Relaxed crystal structures

KGaO2 (Pbca), relaxed in HSE06:
{"group": "Pbca", "cell": {"a": 5.551, "b": 11.132, "c": 15.792}, "sites": [["K", "8c", 0.7582, 0.0129, 0.0604], ["K", "8c", 0.7925, 0.266, 0.1837], ["Ga", "8c", 0.2665, 0.0096, 0.1891], ["Ga", "8c", 0.2765, 0.2631, 0.0646], ["O", "8c", 0.5596, 0.3037, 0.0101], ["O", "8c", 0.1464, 0.4065, 0.1027], ["O", "8c", 0.4464, 0.9814, 0.2857], ["O", "8c", 0.3344, 0.1655, 0.1564]]}

Ga(OH)2F (P21/c), relaxed in HSE06:
{"group": "P2_1/n", "cell": {"a": 7.435, "b": 7.446, "c": 7.365, "beta": 89.91}, "sites": [["Ga", "4e", 0.2503, 0.246, 0.2459], ["Ga", "4e", 0.7488, 0.2482, 0.2489], ["F", "4e", 0.2904, -0.0075, 0.1875], ["F", "4e", 0.7083, -0.0028, 0.1889], ["O", "4e", -0.0022, 0.1807, 0.3058], ["O", "4e", 0.0014, 0.8048, 0.3203], ["O", "4e", 0.1764, 0.3048, -0.0024], ["O", "4e", 0.8183, 0.3162, -0.0031], ["H", "4e", -0.002, 0.0494, 0.2992], ["H", "4e", -0.0006, 0.7977, 0.4533], ["H", "4e", 0.0443, 0.2961, -0.0008], ["H", "4e", 0.8175, 0.4477, -0.0012]]}

CsGa(NH2)F3 (P212121), relaxed in HSE06:
{"group": "P2_12_12_1", "cell": {"a": 8.934, "b": 6.886, "c": 8.738}, "sites": [["Cs", "4a", 0.0805, 0.2292, 0.902], ["Ga", "4a", 0.1668, 0.2502, 0.4277], ["F", "4a", 0.3529, 0.2375, 0.3486], ["F", "4a", 0.1591, 0.0275, 0.5365], ["F", "4a", 0.1946, 0.4386, 0.57], ["N", "4a", 1.011, 0.2719, 0.2896], ["H", "4a", 0.9149, 0.2265, 0.3401], ["H", "4a", 0.994, 0.4134, 0.2616]]}

K15Ga15O28(NH2)F3 (P1), relaxed in HSE06:
{"group": "P1", "cell": {"a": 5.569, "b": 11.208, "c": 15.872, "alpha": 89.45, "beta": 89.93, "gamma": 90.15}, "sites": [["K", "1a", 0.758, 0.013, 0.06], ["K", "1a", 0.7302, 0.9855, 0.5503], ["K", "1a", 0.23, 0.5081, 0.4371], ["K", "1a", 0.2377, 0.4713, 0.9393], ["K", "1a", 0.2309, 0.9858, 0.9339], ["K", "1a", 0.2477, 0.0146, 0.4288], ["K", "1a", 0.7389, 0.4845, 0.5522], ["K", "1a", 0.7084, 0.4824, 0.0635], ["K", "1a", 0.6924, 0.7331, 0.6733], ["K", "1a", 0.1928, 0.7665, 0.3177], ["K", "1a", 0.2751, 0.2277, 0.7937], ["K", "1a", 0.1907, 0.7245, 0.8119], ["K", "1a", 0.2327, 0.2761, 0.2994], ["K", "1a", 0.7625, 0.2273, 0.6646], ["K", "1a", 0.6866, 0.7603, 0.1834], ["Ga", "1a", 0.2673, -0.0004, 0.1841], ["Ga", "1a", 0.2143, 0.9833, 0.683], ["Ga", "1a", 0.7075, 0.5082, 0.3079], ["Ga", "1a", 0.7493, 0.4879, 0.8006], ["Ga", "1a", 0.7174, 0.9747, 0.8021], ["Ga", "1a", 0.7665, 0.0009, 0.3054], ["Ga", "1a", 0.2486, 0.489, 0.6822], ["Ga", "1a", 0.2148, 0.5332, 0.1929], ["Ga", "1a", 0.2096, 0.7353, 0.5602], ["Ga", "1a", 0.7076, 0.7585, 0.434], ["Ga", "1a", 0.7625, 0.2255, 0.9036], ["Ga", "1a", 0.7135, 0.7246, 0.9313], ["Ga", "1a", 0.7503, 0.255, 0.4284], ["Ga", "1a", 0.2492, 0.2348, 0.5571], ["Ga", "1a", 0.2164, 0.7621, 0.057], ["F", "1a", 0.5675, 0.3025, -0.0221], ["F", "1a", 0.04, 0.1995, 0.9631], ["F", "1a", 0.1454, 0.4369, 0.1007], ["O", "1a", 0.933, 0.6905, 0.5051], ["O", "1a", 0.4358, 0.8075, 0.4919], ["O", "1a", 0.4422, 0.683, 0.9924], ["O", "1a", 0.02, 0.3026, 0.4889], ["O", "1a", 0.5287, 0.1919, 0.5036], ["O", "1a", 0.9477, 0.8002, -0.0065], ["O", "1a", 0.3455, 0.5942, 0.5989], ["O", "1a", 0.8478, 0.896, 0.3923], ["O", "1a", 0.6304, 0.0824, 0.8866], ["O", "1a", 0.833, 0.5792, 0.8925], ["O", "1a", 0.6191, 0.3942, 0.3862], ["O", "1a", 0.1267, 0.0928, 0.601], ["O", "1a", 0.3462, 0.9055, 0.0916], ["O", "1a", 0.4529, 0.9647, 0.2777], ["O", "1a", 0.0358, 0.0095, 0.7805], ["O", "1a", 0.5302, 0.5027, 0.2102], ["O", "1a", 0.9315, 0.524, 0.7067], ["O", "1a", 0.5357, 0.0086, 0.7076], ["O", "1a", 0.9512, 0.9685, 0.2113], ["O", "1a", 0.4254, 0.5061, 0.7806], ["O", "1a", 0.0316, 0.4966, 0.2846], ["O", "1a", 0.1392, 0.8305, 0.651], ["O", "1a", 0.622, 0.6555, 0.3504], ["O", "1a", 0.828, 0.3267, 0.8193], ["O", "1a", 0.644, 0.8222, 0.8388], ["O", "1a", 0.8401, 0.1485, 0.3481], ["O", "1a", 0.3144, 0.3358, 0.6457], ["O", "1a", 0.1373, 0.6807, 0.1542], ["N", "1a", 0.3382, 0.1602, 0.1542], ["H", "1a", 0.2767, 0.1979, 0.1004], ["H", "1a", 0.5104, 0.1869, 0.1617]]}

Cs2Ga(NH2)F4 (P21), relaxed in HSE06:
{"group": "P2_1", "cell": {"a": 7.28, "b": 7.897, "c": 6.729, "beta": 113.22}, "sites": [["Cs", "2a", 0.5038, -0.0393, 0.1798], ["Cs", "2a", 0.0837, 0, 0.5184], ["Ga", "2a", 0.0115, 0.2549, 0.0141], ["F", "2a", 1.0638, 0.0082, 0.0622], ["F", "2a", 0.8095, 0.2169, 0.7379], ["F", "2a", 0.8043, 0.2382, 0.1271], ["F", "2a", 0.197, 0.2534, 0.8701], ["N", "2a", 0.2144, 0.3237, 0.2899], ["H", "2a", 0.2256, 0.4513, 0.2746], ["H", "2a", 0.3475, 0.2799, 0.2959]]}

Cs4Ga2(NH2)(OH)2F7 (P1), relaxed in HSE06:
{"group": "P1", "cell": {"a": 7.485, "b": 7.715, "c": 6.657, "alpha": 88.78, "beta": 113.52, "gamma": 95.9}, "sites": [["Cs", "1a", 0.51, 0.961, 0.17], ["Cs", "1a", 0.4738, 0.5295, 0.6966], ["Cs", "1a", 0.0892, 0.0207, 0.4853], ["Cs", "1a", 0.8735, 0.5045, 0.3964], ["Ga", "1a", -0.0174, 0.2664, -0.0526], ["Ga", "1a", 0.9763, 0.7684, 0.9335], ["F", "1a", 0.0689, 0.0236, -0.0126], ["F", "1a", 0.8895, 0.5087, 0.8909], ["F", "1a", 0.7862, 0.195, 0.6716], ["F", "1a", 0.7946, 0.2121, 0.0735], ["F", "1a", 0.1503, 0.3302, 0.7866], ["F", "1a", 0.1591, 0.7343, 0.2319], ["F", "1a", 0.7898, 0.7794, 0.0638], ["O", "1a", 0.7822, 0.8159, 0.6531], ["O", "1a", 0.1758, 0.7258, 0.8339], ["N", "1a", 0.1952, 0.3437, 0.2219], ["H", "1a", 0.2027, 0.4763, 0.2153], ["H", "1a", 0.3176, 0.3154, 0.2039], ["H", "1a", 0.7574, 0.9338, 0.671], ["H", "1a", 0.1849, 0.6033, 0.861]]}

Sr6Ga2O8(NH2)F (C2), relaxed in r2SCAN:
{"group": "I2", "cell": {"a": 6.746, "b": 11.38, "c": 7.084, "beta": 88.73}, "sites": [["Sr", "2a", 0, 0.248, 0], ["Sr", "2a", 0, 0.7669, 0], ["Sr", "4c", 0.3429, 0.4949, 0.1808], ["Sr", "4c", 0.8347, 0.4931, 0.3407], ["Ga", "2b", 0.5, 0.2456, 0], ["Ga", "2b", 0.5, 0.7422, 0], ["O", "4c", 0.6468, 0.6376, 0.1431], ["O", "4c", 0.3395, 0.8497, 0.1288], ["O", "4c", 0.6346, 0.35, 0.1559], ["O", "4c", 0.327, 0.1401, 0.1169], ["F", "2a", 0, -0.0093, 0], ["N", "2a", 0, 0.5048, 0], ["H", "4c", 0.8877, 0.5614, 0.0372]]}

K15Ga7Al8O28(NH2)F3 (P1), relaxed in HSE06:
{"group": "P1", "cell": {"a": 5.505, "b": 11.069, "c": 15.755, "alpha": 89.44, "beta": 89.92, "gamma": 90.16}, "sites": [["K", "1a", 0.758, 0.013, 0.06], ["K", "1a", 0.7252, 0.9959, 0.5433], ["K", "1a", 0.2357, 0.5118, 0.4292], ["K", "1a", 0.2375, 0.4863, 0.9398], ["K", "1a", 0.2384, 0.9938, 0.9326], ["K", "1a", 0.2428, 0.0202, 0.4238], ["K", "1a", 0.7466, 0.491, 0.5462], ["K", "1a", 0.7077, 0.4899, 0.069], ["K", "1a", 0.6939, 0.7435, 0.6715], ["K", "1a", 0.2035, 0.768, 0.3156], ["K", "1a", 0.2795, 0.2395, 0.7974], ["K", "1a", 0.193, 0.735, 0.8132], ["K", "1a", 0.2165, 0.2827, 0.2964], ["K", "1a", 0.77, 0.2354, 0.6666], ["K", "1a", 0.6955, 0.7637, 0.1827], ["Ga", "1a", 0.2653, 0.0064, 0.183], ["Ga", "1a", 0.2255, 0.9893, 0.6806], ["Ga", "1a", 0.7411, 0.4955, 0.8014], ["Ga", "1a", 0.7272, 0.9847, 0.803], ["Ga", "1a", 0.2382, 0.4948, 0.6805], ["Ga", "1a", 0.2155, 0.7403, 0.5569], ["Ga", "1a", 0.2491, 0.2403, 0.5528], ["Al", "1a", 0.7071, 0.5129, 0.3056], ["Al", "1a", 0.7609, 0.0019, 0.3051], ["Al", "1a", 0.2125, 0.5403, 0.1891], ["Al", "1a", 0.7107, 0.7618, 0.4317], ["Al", "1a", 0.765, 0.236, 0.9081], ["Al", "1a", 0.7168, 0.7326, 0.9324], ["Al", "1a", 0.7523, 0.2597, 0.4248], ["Al", "1a", 0.219, 0.769, 0.055], ["F", "1a", 0.5783, 0.3059, 0.9796], ["F", "1a", 0.0344, 0.2134, 0.9611], ["F", "1a", 0.158, 0.444, 0.1039], ["O", "1a", 0.9268, 0.707, 0.5047], ["O", "1a", 0.4419, 0.8078, 0.4846], ["O", "1a", 0.4474, 0.7048, 0.9905], ["O", "1a", 0.0294, 0.3001, 0.4756], ["O", "1a", 0.5464, 0.2147, 0.5048], ["O", "1a", 0.9512, 0.7929, 0.9956], ["O", "1a", 0.3412, 0.5929, 0.5927], ["O", "1a", 0.8349, 0.891, 0.3825], ["O", "1a", 0.6441, 0.0966, 0.8864], ["O", "1a", 0.8174, 0.5901, 0.8934], ["O", "1a", 0.6445, 0.3918, 0.375], ["O", "1a", 0.1378, 0.0912, 0.5924], ["O", "1a", 0.3278, 0.9106, 0.0894], ["O", "1a", 0.4611, 0.968, 0.2737], ["O", "1a", 0.0489, 0.0185, 0.7788], ["O", "1a", 0.5113, 0.5146, 0.2175], ["O", "1a", 0.9189, 0.5324, 0.7055], ["O", "1a", 0.5498, 0.0156, 0.706], ["O", "1a", 0.9478, 0.9823, 0.2151], ["O", "1a", 0.413, 0.5122, 0.7802], ["O", "1a", 0.0124, 0.5098, 0.2717], ["O", "1a", 0.1652, 0.8315, 0.6525], ["O", "1a", 0.6434, 0.6485, 0.3589], ["O", "1a", 0.8126, 0.3337, 0.8249], ["O", "1a", 0.6636, 0.8318, 0.8446], ["O", "1a", 0.8053, 0.1412, 0.3548], ["O", "1a", 0.2795, 0.3365, 0.647], ["O", "1a", 0.1609, 0.6824, 0.1465], ["N", "1a", 0.3449, 0.168, 0.1523], ["H", "1a", 0.2889, 0.2073, 0.0976], ["H", "1a", 0.5186, 0.1938, 0.1625]]}

Cs3Ga2(NH3)(NH2)F8 (P1), relaxed in HSE06:
{"group": "P1", "cell": {"a": 7.478, "b": 7.734, "c": 6.889, "alpha": 89.16, "beta": 116.28, "gamma": 73.31}, "sites": [["Cs", "1a", 0.496, 0.43, 0.8], ["Cs", "1a", 0.1865, -0.0048, 0.5842], ["Cs", "1a", 0.8733, 0.5178, 0.4619], ["Ga", "1a", 0.1242, 0.2317, 0.0664], ["Ga", "1a", 1.1352, 0.7162, 1.0721], ["F", "1a", 0.2159, -0.0603, 0.1184], ["F", "1a", 1.0117, 0.5115, 1.0018], ["F", "1a", 0.9027, 0.2216, 0.7908], ["F", "1a", 0.9204, 0.2418, 0.1698], ["F", "1a", 0.2731, 0.2324, 0.9004], ["F", "1a", 0.4168, 0.5708, 0.2002], ["F", "1a", 1.1233, 0.6985, 0.3362], ["F", "1a", 0.1133, 0.7216, 0.7905], ["N", "1a", 0.3545, 0.2171, 0.3483], ["N", "1a", 0.831, 0.9051, 0.9225], ["H", "1a", 0.402, 0.3236, 0.327], ["H", "1a", 0.4739, 0.1053, 0.3624], ["H", "1a", 0.8421, 1.02, 0.8587], ["H", "1a", 0.7755, 0.9412, 1.031], ["H", "1a", 0.7279, 0.8594, 0.8001]]}
